Relaxed point defects in Hf6Al2N (Fm-3m)

Each is one defect in a periodic cell, named by the atoms that it adds and removes. Nearby atoms may have rearranged, and its site needn't be the most stable one. Unless it was free, the lattice is the bulk crystal's, which may come from another functional.

Ni in place of one Hf atom (Al12Hf35N6Ni, net moment 0.9 μB), relaxed in r2SCAN:
54
Lattice="8.7396 4.3698 -4.3698 4.3698 -8.7396 -4.3698 -8.7396 4.3698 -4.3698" pbc="T T T"
Al 2.2 -2.189 -10.917
Al 6.532 -2.224 -10.88
Hf 4.481 0.012 -10.915
Al 2.225 2.162 -10.944
Hf 8.73 -2.233 -8.754
Hf 2.258 -0.012 -8.766
N -4.166 -4.37 -8.734
Ni -2.052 -4.383 -8.706
Hf 2.103 -4.372 -8.736
N 4.34 -4.366 -8.74
Hf 6.585 -4.362 -8.744
Hf 10.924 -4.363 -8.741
Hf -0.165 -2.263 -8.741
Hf 4.385 -2.137 -8.739
N 0.021 -0.058 -8.749
Hf -2.23 0.101 -8.731
Hf -0.004 2.204 -8.745
Hf 4.391 2.16 -8.727
Hf 2.152 4.276 -8.745
Hf 0.115 6.551 -8.748
Hf 6.522 0.01 -8.642
Al 2.208 -6.547 -6.559
Al 6.539 -6.5 -6.604
Hf -0.165 -4.372 -6.631
Hf 8.732 -4.381 -6.607
Al 2.16 -2.211 -6.588
Hf -4.393 0.017 -6.59
Hf 4.366 0.009 -6.57
Al 2.185 2.178 -6.563
Hf 0.015 4.374 -6.598
Hf 4.4 -4.366 -6.516
Al 6.555 -2.173 -6.544
Al -2.204 -2.117 -6.488
Hf -0.052 -0.008 -6.529
Hf 8.76 -0.008 -6.526
Al -2.21 2.221 -6.525
Al 6.596 2.21 -6.527
Hf -4.536 4.376 -6.474
Hf 4.36 4.389 -6.502
Hf 2.14 -0.006 -4.468
Hf 4.509 -6.555 -4.361
N 0.026 -4.369 -4.42
Hf 2.251 -4.44 -4.426
Hf 4.318 -2.208 -4.36
Hf -0.023 -2.147 -4.385
Hf 6.628 0.032 -4.353
N -4.344 0.056 -4.366
Hf 0.03 2.15 -4.37
Hf 4.362 2.241 -4.354
Hf -4.536 2.266 -4.363
N 4.391 0.013 -4.308
Hf -2.119 0.06 -4.296
Al 2.169 -2.251 -2.252
Hf 0.142 -0.006 -2.179

Ni in place of one Al atom (Al11Hf36N6Ni), relaxed in r2SCAN:
54
Lattice="8.7396 4.3698 -4.3698 4.3698 -8.7396 -4.3698 -8.7396 4.3698 -4.3698" pbc="T T T"
Al 2.185 -2.179 -10.921
Hf 4.376 0.008 -10.893
Al 2.175 2.185 -10.924
Hf 8.725 -2.229 -8.755
Hf 2.141 4.355 -8.755
N -4.358 -4.358 -8.728
Hf -2.153 -4.363 -8.735
Hf 2.142 -4.365 -8.735
Hf 10.88 -4.354 -8.725
Hf -0.002 -2.216 -8.735
Hf 4.376 -2.141 -8.745
Hf -2.219 -0.009 -8.731
N -0.013 -0.011 -8.728
Hf 2.228 -0.008 -8.732
Hf 6.526 0.003 -8.743
Hf -0.014 2.226 -8.725
Hf 4.376 2.153 -8.748
Hf 0.015 6.514 -8.723
Hf -0.005 -4.36 -6.588
Hf 8.725 -4.384 -6.596
Ni -2.188 -2.188 -6.552
Al 2.185 -2.183 -6.556
Al 6.557 -2.187 -6.552
Hf -4.372 -0.006 -6.586
Hf 4.376 0.006 -6.599
Al -2.185 2.183 -6.554
Al 2.185 2.181 -6.56
Al 6.561 2.19 -6.552
Hf 0.001 4.368 -6.598
Al 2.191 6.552 -6.56
Hf 4.374 -4.373 -6.51
Hf -0.002 -0.004 -6.523
Hf 8.725 0.015 -6.511
Hf -4.371 4.375 -6.509
Hf 4.385 4.353 -6.514
Hf 4.368 -6.524 -4.364
N -0.012 -4.359 -4.381
Hf 2.225 -4.36 -4.38
Hf -0.005 -2.152 -4.38
Hf 4.374 -2.229 -4.367
N -4.358 -0.012 -4.381
Hf -2.153 -0.005 -4.377
Hf 2.142 -0.004 -4.375
N 4.371 0.001 -4.369
Hf 6.599 0 -4.369
Hf -0.001 2.139 -4.375
Hf -4.36 2.229 -4.377
Hf 4.371 2.228 -4.368
N 0.002 4.369 -4.37
Hf 2.229 4.369 -4.37
Al 2.183 -2.185 -2.184
Hf 0.01 0.007 -2.229
Al -2.187 2.184 -2.185
Al 2.184 2.184 -2.183

Ni in place of one N atom (Al12Hf36N5Ni), relaxed in r2SCAN:
54
Lattice="8.7396 4.3698 -4.3698 4.3698 -8.7396 -4.3698 -8.7396 4.3698 -4.3698" pbc="T T T"
Al 2.176 -2.197 -10.908
Al 6.569 -2.197 -10.908
Al 2.174 2.196 -10.909
Hf 4.369 -0.002 -10.75
Ni -4.365 -4.367 -8.738
Hf -2.006 -4.366 -8.739
Hf 2.157 -4.367 -8.738
N 4.374 -4.367 -8.738
Hf 6.592 -4.367 -8.738
Hf 10.755 -4.369 -8.736
Hf 0.041 -2.217 -8.736
Hf 8.707 -2.217 -8.738
Hf 4.37 -2.146 -8.699
Hf -2.217 0.048 -8.734
N 0.005 -0.003 -8.744
Hf 2.226 0.007 -8.693
Hf 6.525 0 -8.701
Hf 0.003 2.222 -8.732
Hf 4.375 2.152 -8.703
Hf 2.155 4.336 -8.736
Hf -0.002 6.385 -8.733
Al 2.18 -6.538 -6.567
Al 6.572 -6.537 -6.568
Hf 0.042 -4.366 -6.587
Hf 8.708 -4.365 -6.587
Al 2.191 -2.18 -6.555
Al 6.558 -2.184 -6.551
Hf -4.365 0.039 -6.588
Hf 4.373 -0.003 -6.588
Al -2.179 2.189 -6.556
Al 2.188 2.185 -6.552
Al 6.544 2.173 -6.562
Hf 0 4.333 -6.59
Hf 4.379 -4.328 -6.516
Al -2.165 -2.168 -6.545
Hf 0.006 0.009 -6.519
Hf 8.745 -0.033 -6.518
Hf -4.329 4.37 -6.519
Hf 4.337 4.372 -6.519
Hf 4.38 -6.379 -4.372
N 0.004 -4.368 -4.368
Hf 2.224 -4.33 -4.37
Hf 4.376 -2.217 -4.374
Hf 0.004 -2.147 -4.404
N -4.365 0.003 -4.368
Hf -2.146 0.005 -4.405
Hf 2.153 -0.002 -4.413
N 4.374 0.008 -4.362
Hf 6.596 -0.042 -4.372
Hf -4.327 2.222 -4.368
Hf 0.009 2.151 -4.407
Hf 4.338 2.222 -4.37
Hf 0.01 0.007 -2.356
Al 2.204 -2.191 -2.197
